Relaxed structures from a DFT study of these cases:
- an O vacancy with added S near the interface of amorphous HfO2 on amorphous InGa3Zn2O8
- an O vacancy near the interface of amorphous HfO2 on amorphous InGa3Zn2O8

They can include metastable forms and reference structures, such as a clean host or a free molecule. Learned potentials proposed many of the starting structures, and made any amorphous part.

A periodic cell (Ga30Hf40In10O159SZn20, charge +3, net moment 1 μB), relaxed in r2SCAN:
260
Lattice="11 0 0 0 11 0 0 0 25.96" pbc="T T T"
Ga 0.917 4.825 0.246
O 0.665 1.318 0.356
Ga 1.877 9.336 0.553
O 4.583 5.723 0.736
O 4.345 10.996 0.661
O 0.652 7.989 0.793
O 3.534 8.462 0.908
Zn 4.814 1.896 1.002
O 10.32 5.812 0.972
In 9.741 2.462 1.071
O 7.713 9.971 1.334
Zn 7.306 0.864 1.727
O 1.893 5.514 1.714
O 7.235 5.882 1.709
Zn 7.136 7.978 1.787
In 9.818 9.852 1.818
O 1.072 10.361 1.91
Ga 1.436 1.319 2.094
Zn 5.767 4.596 2.103
Ga 4.553 9.794 2.106
O 3.196 2.044 2.177
O 6.252 2.64 2.16
O 0.628 3.072 2.34
Ga 0.558 6.786 2.29
O 9.109 7.803 2.3
O 9.359 0.888 2.445
Ga 8.939 5.61 2.54
In 3.514 6.798 2.455
O 8.92 3.73 2.556
Zn 2.7 3.857 2.711
O 5.285 8.098 2.858
O 5.801 0.083 3.011
O 1.749 7.878 3.177
O 4.291 4.951 3.399
O 3.375 10.185 3.475
Zn 7.581 2.885 3.643
O 10.624 5.82 3.576
Zn 4.081 1.033 3.699
Ga 1.528 9.695 3.702
Ga 0.218 4.092 3.858
O 1.19 0.805 4.011
O 10.338 9.685 3.971
O 8.191 6.093 4.285
In 9.091 7.991 4.45
In 10.099 0.854 4.454
Ga 6.777 10.695 4.5
O 1.946 4.277 4.575
Ga 5.501 7.918 4.707
O 7.138 8.93 4.71
O 8.037 1.048 4.911
O 3.51 6.971 4.894
O 10.266 3.019 5.007
O 6.659 3.585 5.145
Ga 3.486 5.123 5.158
O 3.73 1.958 5.295
Ga 7.243 5.24 5.564
O 1.658 9.435 5.581
O 5.905 6.474 5.734
O 5.938 0.3 6.033
In 1.898 1.284 5.952
Ga 2.808 8.147 6.091
Zn 5.077 2.971 6.15
O 9.732 7.986 6.424
O 4.619 8.782 6.359
O 10.81 0.366 6.484
Zn 0.022 9.38 6.624
Ga 7.498 1.266 6.742
Ga 10.425 3.515 6.764
O 4.065 4.581 6.848
Ga 4.739 10.48 7.105
O 10.558 5.274 7.223
O 0.991 2.654 7.271
O 7.924 5.282 7.31
O 3.036 0.108 7.413
Zn 5.676 7.303 7.411
O 9.06 2.407 7.497
O 6.309 2.417 7.615
Ga 9.11 6.704 7.57
O 2.085 7.619 7.711
O 8.288 10.899 7.825
Ga 9.975 0.764 8.103
Zn 0.978 6.052 8.105
O 7.379 7.778 8.255
O 0.386 9.916 8.633
In 7.66 3.654 8.739
Ga 4.227 4.747 8.745
O 5.671 10.557 8.725
Ga 7.369 9.543 8.823
Zn 1.903 2.67 8.856
O 4.571 6.761 8.912
Ga 2.187 10.402 8.887
Zn 5.374 1.592 9.109
O 10.175 7.115 9.146
O 3.811 2.94 9.176
Ga 2.872 7.526 9.449
O 2.384 5.604 9.489
O 5.971 4.65 9.632
O 3.443 9.319 9.73
O 10.075 1.177 9.939
O 1.977 0.846 9.967
O 9.179 4.263 10.002
Ga 10.7 8.811 9.97
O 7.327 1.879 10.128
O 8.852 9.611 10.136
In 6.282 6.68 10.229
Ga 9.57 5.975 10.519
O 6.368 8.923 10.543
O 1.254 3.301 10.567
O 1.318 7.914 10.594
Ga 4.873 10.085 10.748
Ga 8.51 0.575 10.751
O 4.875 1.025 10.979
O 8.165 6.936 11.13
Ga 1.813 5.041 11.22
Zn 0.675 0.389 11.293
In 3.107 2.153 11.281
In 10.356 3.111 11.375
Zn 6.165 2.498 11.564
O 10.934 5.412 11.594
O 3.379 4.161 11.742
Ga 7.891 8.789 11.705
O 10.947 9.617 11.825
O 5.09 6.703 11.966
O 7.892 10.693 12.268
Ga 1.011 8.085 12.483
O 10.486 1.291 12.569
Ga 4.641 5.097 12.623
O 4.648 9.77 12.555
O 2.257 0.943 12.807
O 7.742 2.059 12.826
O 2.032 6.353 12.774
O 5.78 3.707 12.992
S 8.312 3.506 13.149
O 0.683 3.618 13.225
Zn 5.547 8.176 13.226
Zn 9.927 10.465 13.296
O 10.492 7.42 13.405
O 7.477 8.244 13.404
Zn 3.18 10.354 13.608
Hf 0.213 5.513 13.753
O 2.026 8.674 13.973
Hf 7.061 0.493 14.204
Hf 1.004 1.876 14.18
O 4.094 5.211 14.428
Zn 8.765 7.271 14.463
O 9.473 5.321 14.748
Hf 3.052 6.994 14.7
O 5.259 1.651 14.827
O 8.691 10.437 14.799
O 4.859 7.825 14.999
O 0.322 10.992 15.064
Hf 5.16 3.661 15.199
O 10.34 2.398 15.276
O 1.441 5.812 15.297
O 5.955 10.287 15.33
O 7.883 1.779 15.517
O 2.33 2.566 15.464
O 2.963 10.563 15.535
Hf 8.802 3.703 15.771
O 6.813 4.518 15.869
Hf 9.605 0.714 16.098
O 7.914 7.474 16.273
Hf 1.298 9.533 16.285
Hf 4.554 0.444 16.397
Hf 6.177 8.602 16.467
O 2.572 7.695 16.614
O 10.851 7.885 16.658
O 4.407 3.536 17.012
O 0.339 4.097 17.067
Hf 0.935 6.196 17.25
Hf 2.177 3.112 17.349
O 10.284 10.294 17.458
O 8.735 4.469 17.556
O 5.44 7.113 17.644
O 6.025 1.119 17.673
Hf 7.023 5.684 17.726
O 4.805 9.68 17.661
O 9.451 1.827 17.837
Hf 9.169 8.401 17.808
O 7.507 9.623 17.839
O 3.444 1.481 17.901
O 2.052 9.991 17.994
O 2.419 5.034 18.134
Hf 3.646 8.054 18.472
O 1.001 1.835 18.555
Hf 5.277 2.715 18.811
Hf 10.271 3.617 18.817
O 8.258 6.841 18.803
O 10.833 5.745 18.927
O 6.18 4.534 19.013
O 1.683 7.496 19.04
Hf 10.226 0.47 19.198
Hf 6.605 10.981 19.317
Hf 2.73 0.382 19.456
O 10.185 8.386 19.555
O 7.019 2.015 19.827
O 3.89 6.513 19.839
O 4.726 0.917 20.034
O 8.94 4.441 20.138
Hf 1.841 5.644 20.07
O 3.405 9.422 20.076
O 8.538 10.751 20.084
O 0.85 3.881 20.296
O 0.823 10.783 20.253
O 4.287 3.457 20.443
O 9.942 2.071 20.452
Hf 9.513 6.395 20.477
Hf 0.93 8.757 20.606
O 6.263 9.745 20.954
O 2.439 1.622 21.129
Hf 7.743 3.223 21.27
Hf 4.735 5.32 21.314
O 0.451 6.759 21.332
O 8.175 7.657 21.353
Hf 0.617 2.275 21.558
O 6.699 4.902 21.812
Hf 8.227 9.595 21.841
O 2.691 5.541 21.877
Hf 4.457 9.021 21.896
Hf 4.292 2.003 22.042
O 10.379 9.429 21.976
O 5.378 7.167 22.089
O 2.358 8.413 22.133
O 9.16 5.589 22.407
O 6.297 2.142 22.492
O 4.276 10.944 22.516
O 4.327 3.968 22.947
Hf 7.312 6.644 22.943
O 8.757 2.799 22.966
O 0.524 3.476 23.128
O 0.512 0.923 23.226
Hf 1.692 6.771 23.176
O 7.326 8.671 23.505
O 8.774 10.741 23.504
Hf 10.761 10.15 23.804
Hf 9.696 4.381 23.92
O 3.233 1.708 24.016
O 0.382 8.194 24.007
O 4.349 8.912 24.024
Hf 7.155 2.175 24.407
O 3.18 6.361 24.448
O 0.37 5.778 24.546
O 5.882 5.925 24.465
Hf 3.978 10.852 24.566
O 6.121 0.284 24.652
Hf 1.327 2.191 24.669
O 8.592 6.449 24.682
Hf 4.206 4.467 24.854
O 1.968 10.27 24.944
O 8.098 3.869 25.126
Hf 7.563 9.967 25.164
O 5.479 2.975 25.41
Hf 10.239 7.34 25.44
Hf 4.731 7.446 25.368
O 10.737 3.486 25.531
O 2.388 3.813 25.509
O 9.671 9.403 25.55
Zn 7.273 5.451 25.824
O 8.243 1.225 25.875
O 6.397 8.358 25.941

A periodic cell (Ga30Hf40In10O159SZn20, charge +3, net moment 1 μB), relaxed in r2SCAN:
260
Lattice="11 0 0 0 11 0 0 0 25.96" pbc="T T T"
Ga 0.932 4.839 0.238
O 0.677 1.321 0.383
Ga 1.878 9.339 0.564
O 4.584 5.727 0.729
O 4.342 10.986 0.656
O 0.685 7.963 0.783
O 3.53 8.456 0.922
Zn 4.811 1.887 1.014
O 10.324 5.814 0.97
In 9.772 2.451 1.111
O 7.731 9.961 1.34
Zn 7.32 0.856 1.744
O 1.891 5.499 1.724
O 7.243 5.873 1.718
Zn 7.145 7.969 1.808
In 9.816 9.841 1.859
O 1.049 10.343 1.924
Ga 1.432 1.296 2.137
Zn 5.772 4.579 2.102
Ga 4.552 9.774 2.105
O 3.19 2.022 2.181
O 6.266 2.619 2.154
Ga 0.55 6.768 2.301
O 9.122 7.793 2.334
O 0.624 3.041 2.391
O 9.357 0.877 2.489
In 3.507 6.775 2.479
O 8.927 3.716 2.581
Ga 8.94 5.596 2.562
Zn 2.682 3.832 2.728
O 5.286 8.075 2.865
O 5.804 0.054 3.002
O 1.728 7.867 3.196
O 4.295 4.905 3.388
O 3.364 10.162 3.464
O 10.622 5.789 3.588
Zn 4.081 0.998 3.704
Zn 7.589 2.854 3.655
Ga 1.516 9.686 3.727
Ga 0.206 4.061 3.915
O 10.332 9.663 4.016
O 1.187 0.761 4.05
O 8.187 6.073 4.305
In 10.098 0.811 4.526
In 9.109 7.956 4.5
Ga 6.771 10.654 4.497
O 1.942 4.28 4.589
Ga 5.512 7.881 4.713
O 7.147 8.891 4.71
O 3.504 6.91 4.868
O 8.032 0.99 4.961
O 10.288 2.949 5.061
O 6.653 3.555 5.136
Ga 3.52 5.06 5.162
O 3.707 1.963 5.257
Ga 7.235 5.202 5.572
O 1.654 9.423 5.605
O 5.891 6.431 5.739
O 5.884 0.251 6
In 1.916 1.258 5.997
Ga 2.792 8.099 6.047
Zn 5.101 2.87 6.14
O 4.595 8.725 6.334
O 9.759 7.926 6.481
O 10.803 0.355 6.594
Zn 0.029 9.363 6.685
Ga 7.456 1.133 6.787
Ga 10.474 3.363 6.844
O 4.093 4.489 6.846
Ga 4.738 10.405 7.128
O 10.481 5.151 7.216
O 1.129 2.677 7.315
O 7.894 5.228 7.323
Zn 5.638 7.263 7.421
O 3.053 0.105 7.458
O 6.281 2.317 7.618
O 9.077 2.328 7.608
Ga 9.084 6.647 7.62
O 2.025 7.516 7.627
Zn 1.001 5.918 7.848
O 8.284 10.771 7.829
Ga 9.896 0.638 8.249
O 7.356 7.672 8.281
In 7.656 3.62 8.702
Ga 4.228 4.682 8.722
O 0.37 9.903 8.726
O 5.745 10.406 8.661
O 4.497 6.673 8.883
Ga 7.407 9.438 8.891
Ga 2.191 10.415 8.944
Zn 1.897 2.481 9.017
Zn 5.424 1.482 9.207
O 10.137 6.951 9.2
O 2.305 5.469 9.334
O 3.787 2.958 9.396
Ga 2.784 7.423 9.384
O 5.971 4.635 9.623
O 3.414 9.191 9.569
Ga 10.684 8.691 10.008
O 2.047 0.817 10.105
O 9.798 1.021 10.105
O 7.068 2.11 10.145
In 6.251 6.643 10.21
O 8.888 9.327 10.185
O 0.601 3.204 10.301
O 8.799 4.229 10.415
Ga 9.469 5.927 10.614
O 1.312 7.797 10.595
O 6.332 8.819 10.573
Ga 4.765 9.864 10.728
Ga 1.43 4.748 10.785
O 4.87 0.671 10.877
Ga 8.171 0.971 11.037
Zn 0.48 0.461 11.085
O 8.073 6.87 11.258
In 3.61 2.158 11.491
Zn 6.766 3.473 11.64
O 10.913 5.412 11.665
Ga 7.878 8.814 11.726
In 10.076 3.056 11.754
O 0.101 9.637 11.823
O 4.964 6.529 11.87
O 2.654 4.077 11.963
O 7.687 10.71 12.269
O 4.288 9.313 12.425
O 8.19 2.214 12.539
Ga 4.121 5.061 12.486
Ga 1.15 8.166 12.502
O 10.851 1.253 12.736
O 5.053 3.398 12.651
O 2.683 1.089 13.019
O 2.139 6.561 12.955
Zn 5.539 7.999 13.131
S 7.404 5.185 13.288
O 10.553 7.506 13.394
O 7.435 8.301 13.429
Zn 10.257 10.343 13.401
Zn 3.332 10.35 13.64
O 0.141 3.615 13.655
Hf 0.366 5.666 13.735
Hf 7.403 0.787 14.104
Hf 1.247 1.901 14.109
O 2.001 8.765 14.195
O 4.17 5.343 14.34
Zn 8.74 7.226 14.374
O 6.962 4.436 14.619
O 5.616 1.734 14.819
Hf 3.129 7.059 14.754
O 8.903 10.582 14.751
Hf 4.92 3.607 15.05
O 9.734 5.544 14.97
O 4.928 7.936 14.994
O 0.507 10.943 14.987
O 8.547 2.06 15.271
O 2.893 2.908 15.321
O 6.256 10.419 15.288
O 1.563 5.787 15.38
O 3.138 10.71 15.551
Hf 9.493 3.814 15.85
O 0.292 2.22 15.903
Hf 9.904 0.733 16.128
O 7.981 7.538 16.234
Hf 1.472 9.545 16.198
Hf 4.828 0.467 16.331
Hf 6.295 8.665 16.369
O 2.656 7.726 16.669
O 10.938 7.961 16.665
O 5.462 3.995 16.933
O 0.096 4.258 17.078
Hf 1.923 3.041 17.163
Hf 0.954 6.312 17.258
O 8.431 4.383 17.362
O 10.322 10.317 17.497
O 5.498 7.201 17.629
O 4.957 9.777 17.637
O 6.157 1.213 17.665
O 3.595 1.844 17.764
Hf 9.182 8.391 17.793
O 9.561 1.872 17.874
Hf 6.874 5.66 17.867
O 7.582 9.639 17.872
O 2.223 10.066 17.931
O 2.336 4.822 18.076
Hf 3.716 8.138 18.477
O 1.121 1.797 18.559
Hf 5.361 2.826 18.775
O 8.257 6.822 18.782
O 10.832 5.771 18.942
Hf 10.199 3.666 18.955
O 1.715 7.497 19.006
Hf 10.212 0.458 19.244
Hf 6.603 0.001 19.291
Hf 2.761 0.522 19.323
O 6.115 4.763 19.396
O 10.197 8.395 19.56
O 3.88 6.493 19.734
O 7.01 2.103 19.836
O 4.732 0.93 19.917
Hf 1.869 5.625 20.031
O 8.847 4.493 20.105
O 3.434 9.45 20.071
O 8.521 10.81 20.121
O 0.874 10.786 20.183
O 0.793 3.894 20.32
O 4.285 3.426 20.426
O 9.97 2.094 20.471
Hf 9.528 6.453 20.487
Hf 0.977 8.779 20.598
O 6.274 9.773 20.946
O 2.453 1.621 21.117
Hf 4.808 5.314 21.217
Hf 7.713 3.248 21.349
O 0.487 6.767 21.308
O 8.188 7.683 21.368
Hf 0.646 2.269 21.597
O 2.733 5.557 21.815
Hf 4.475 9.047 21.888
Hf 8.225 9.622 21.854
Hf 4.292 2.025 22.039
O 6.71 4.893 21.96
O 5.397 7.177 22.02
O 10.409 9.47 21.953
O 2.375 8.425 22.124
O 9.191 5.583 22.387
O 6.311 2.137 22.505
O 4.31 10.968 22.512
O 4.336 3.972 22.918
O 8.78 2.795 22.989
Hf 7.313 6.659 22.958
O 0.554 3.482 23.147
Hf 1.713 6.763 23.145
O 0.525 0.928 23.239
O 7.311 8.692 23.506
O 8.794 10.736 23.516
Hf 10.784 10.144 23.808
Hf 9.706 4.395 23.938
O 3.236 1.713 24.012
O 0.393 8.185 23.98
O 4.357 8.918 24.02
Hf 7.163 2.18 24.442
O 3.195 6.364 24.424
O 0.389 5.778 24.535
O 5.887 5.954 24.469
Hf 3.99 10.857 24.564
O 6.135 0.287 24.671
Hf 1.34 2.192 24.698
O 8.612 6.449 24.67
Hf 4.219 4.478 24.828
O 1.967 10.273 24.949
O 8.099 3.887 25.128
Hf 7.576 9.966 25.179
O 5.479 2.979 25.413
Hf 10.263 7.345 25.437
Hf 4.726 7.454 25.386
O 10.745 3.488 25.547
O 2.403 3.823 25.5
O 9.69 9.393 25.552
Zn 7.278 5.472 25.829
O 8.261 1.231 25.892
O 6.401 8.359 25.954

A periodic cell (Ga30Hf40In10O159SZn20, charge +3, net moment 1 μB), relaxed in r2SCAN:
260
Lattice="11 0 0 0 11 0 0 0 25.96" pbc="T T T"
O 6.279 8.406 0.029
Ga 0.853 4.803 0.202
O 0.607 1.305 0.401
Ga 1.798 9.339 0.558
O 4.519 5.717 0.745
O 4.286 10.978 0.653
O 0.424 8.119 0.885
O 3.433 8.437 0.902
Zn 4.753 1.882 0.979
O 10.261 5.818 0.956
In 9.741 2.416 1.105
O 7.659 9.965 1.282
Zn 7.245 0.852 1.692
O 1.831 5.511 1.659
O 7.181 5.846 1.685
Zn 7.075 7.924 1.75
In 9.833 9.777 1.79
O 1.091 10.373 1.951
Ga 1.417 1.297 2.134
O 6.226 2.605 2.131
Zn 5.708 4.559 2.081
Ga 4.501 9.764 2.078
O 3.165 2.031 2.174
Ga 0.53 6.768 2.272
O 8.949 7.81 2.305
O 9.299 0.802 2.438
O 0.591 3.046 2.368
O 8.884 3.704 2.546
Ga 8.894 5.59 2.521
In 3.479 6.757 2.464
Zn 2.643 3.841 2.709
O 5.248 8.079 2.832
O 5.799 0.064 2.948
O 1.734 7.856 3.144
O 4.249 4.899 3.381
O 3.385 10.16 3.498
Zn 7.556 2.844 3.641
O 10.578 5.817 3.551
Zn 4.071 1.012 3.7
Ga 1.531 9.664 3.726
Ga 0.169 4.084 3.876
O 10.305 9.624 3.95
O 1.163 0.767 4.05
O 8.157 6.065 4.255
In 10.075 0.78 4.482
In 9.04 7.962 4.478
Ga 6.749 10.665 4.459
O 1.895 4.302 4.56
Ga 5.439 7.904 4.697
O 7.092 8.904 4.694
O 8.01 1.011 4.9
O 3.479 6.92 4.861
O 10.249 2.967 5.008
O 6.6 3.571 5.093
O 3.664 2.02 5.223
Ga 3.471 5.072 5.162
Ga 7.194 5.215 5.521
O 1.615 9.342 5.584
O 5.876 6.457 5.706
O 5.848 0.289 5.937
In 1.885 1.298 5.982
Zn 5.048 2.917 6.14
Ga 2.763 8.054 6.101
O 4.57 8.727 6.332
O 9.721 7.931 6.44
O 10.802 0.344 6.534
Ga 7.428 1.167 6.732
Zn 0.004 9.341 6.666
Ga 10.428 3.43 6.774
O 4.064 4.54 6.843
Ga 4.726 10.427 7.083
O 7.902 5.247 7.248
O 1.032 2.677 7.307
O 10.502 5.176 7.273
O 3.022 0.084 7.363
Zn 5.657 7.272 7.396
O 9.053 2.353 7.515
O 6.27 2.358 7.561
Ga 9.092 6.656 7.599
O 2.037 7.458 7.684
O 8.284 10.806 7.74
Ga 9.896 0.685 8.158
Zn 0.937 5.916 8.173
O 7.387 7.697 8.233
In 7.662 3.651 8.611
O 5.743 10.473 8.604
O 0.386 9.834 8.656
Ga 4.231 4.703 8.753
Ga 7.412 9.486 8.816
Ga 2.183 10.377 8.845
O 4.549 6.687 8.876
Zn 1.837 2.652 8.97
Zn 5.439 1.571 9.189
O 3.789 2.925 9.211
O 10.19 6.95 9.186
Ga 2.846 7.436 9.416
O 2.373 5.5 9.54
O 3.44 9.219 9.531
O 6.015 4.656 9.626
O 1.951 0.798 9.957
O 9.935 1.092 9.992
O 7.17 2.081 10.035
Ga 10.691 8.688 9.979
O 8.912 9.427 10.092
In 6.314 6.694 10.181
O 8.875 4.227 10.318
O 6.37 8.883 10.467
Ga 9.541 5.92 10.639
O 1.341 7.816 10.606
Ga 4.813 9.945 10.649
O 1.188 3.202 10.716
O 4.819 0.764 10.82
Ga 8.327 1.018 10.979
Zn 0.485 0.328 11.059
O 8.156 6.949 11.17
In 3.267 2.026 11.261
Ga 1.83 4.921 11.276
Zn 7.205 3.522 11.453
Ga 7.902 8.911 11.621
In 10.337 3.07 11.737
O 10.941 5.324 11.684
O 0.007 9.532 11.822
O 3.396 4.038 11.862
O 5.076 6.66 11.881
O 7.641 10.812 12.175
O 8.476 2.272 12.395
O 4.398 9.396 12.35
Ga 1.099 8.04 12.492
Ga 4.702 5.053 12.559
O 10.9 1.145 12.699
O 2.062 6.285 12.841
O 2.689 0.972 12.956
O 6.182 4.02 12.959
Zn 5.602 8.115 13.135
O 7.479 8.453 13.323
Zn 10.249 10.366 13.396
O 0.664 3.574 13.457
O 10.572 7.419 13.488
S 8.46 5.185 13.573
Zn 3.348 10.239 13.618
Hf 0.3 5.527 13.868
Hf 7.276 0.693 14.091
Hf 1.289 1.754 14.144
O 2.06 8.592 14.066
Zn 8.748 7.45 14.348
O 4.327 5.226 14.422
O 5.55 1.941 14.696
Hf 3.187 6.929 14.729
O 8.842 10.575 14.689
O 4.928 7.919 14.952
O 0.512 10.867 15.047
Hf 5.695 3.91 15.083
O 8.293 2.018 15.318
O 6.071 10.551 15.271
O 1.686 5.621 15.36
O 2.764 2.288 15.521
O 3.23 10.476 15.543
O 10.14 5.539 15.567
O 10.964 2.281 15.678
O 7.367 4.824 15.676
Hf 9.804 0.709 16.099
Hf 4.512 0.884 16.141
Hf 9.223 3.763 16.055
O 7.972 7.764 16.105
Hf 1.474 9.412 16.196
Hf 6.185 8.773 16.416
O 2.682 7.638 16.602
O 10.965 7.923 16.666
O 5.362 3.888 17.044
Hf 0.751 6.091 17.14
Hf 1.801 2.912 17.209
O 0.017 4.014 17.241
O 10.257 10.255 17.446
O 5.496 7.106 17.539
O 5.919 1.142 17.587
Hf 9.152 8.379 17.716
O 8.464 4.176 17.805
Hf 6.845 5.56 17.84
O 7.554 9.659 17.816
O 3.479 1.81 17.902
O 9.455 1.752 17.86
O 4.967 9.636 17.903
O 2.163 9.979 17.912
O 2.246 4.758 18.032
Hf 3.683 8.021 18.439
O 1.006 1.613 18.51
O 8.249 6.769 18.678
Hf 5.263 2.759 18.817
Hf 10.088 3.561 19.041
O 10.767 5.692 18.967
O 1.66 7.42 18.98
Hf 10.117 0.325 19.21
Hf 6.431 10.88 19.184
Hf 2.693 0.399 19.338
O 6.119 4.679 19.45
O 10.145 8.374 19.529
O 3.851 6.396 19.683
O 6.921 2.024 19.783
O 4.641 0.868 19.971
Hf 1.804 5.547 19.963
O 3.272 9.353 20.089
O 8.388 10.731 20.067
O 0.79 10.71 20.201
O 0.785 3.787 20.328
O 4.191 3.393 20.448
O 8.887 4.468 20.358
O 9.911 1.965 20.453
Hf 9.474 6.462 20.487
Hf 0.973 8.698 20.523
O 6.145 9.701 20.889
O 2.379 1.522 21.112
Hf 4.738 5.284 21.214
Hf 7.543 3.223 21.284
O 0.419 6.729 21.294
O 8.042 7.643 21.309
Hf 0.577 2.163 21.56
O 2.668 5.55 21.779
Hf 8.105 9.591 21.771
Hf 4.388 9.006 21.87
O 10.274 9.389 21.932
Hf 4.196 1.968 22.02
O 6.632 4.877 22.012
O 5.286 7.141 22.023
O 2.288 8.396 22.154
O 6.205 2.106 22.506
O 9.141 5.729 22.541
O 4.241 10.923 22.522
O 8.685 2.76 22.896
O 4.239 3.935 22.92
Hf 7.227 6.662 22.967
O 0.492 3.403 23.119
Hf 1.629 6.733 23.106
O 0.437 0.873 23.245
O 7.123 8.714 23.442
O 8.669 10.724 23.453
Hf 10.663 10.092 23.739
Hf 9.69 4.288 23.821
O 3.165 1.678 24.008
O 0.351 8.168 24.007
O 4.271 8.884 24.024
Hf 7.081 2.184 24.396
O 3.095 6.33 24.439
O 0.292 5.746 24.52
O 5.784 5.943 24.476
Hf 3.916 10.822 24.558
O 6.069 0.297 24.673
Hf 1.272 2.128 24.688
Hf 4.129 4.452 24.802
O 8.395 6.705 24.784
O 8.044 3.92 25.014
O 1.912 10.28 24.959
Hf 7.492 9.934 25.074
O 5.428 2.984 25.402
Hf 10.168 7.313 25.404
Hf 4.619 7.423 25.367
O 10.663 3.456 25.517
O 2.322 3.777 25.485
O 9.582 9.41 25.492
Zn 7.219 5.452 25.789
O 8.176 1.258 25.905
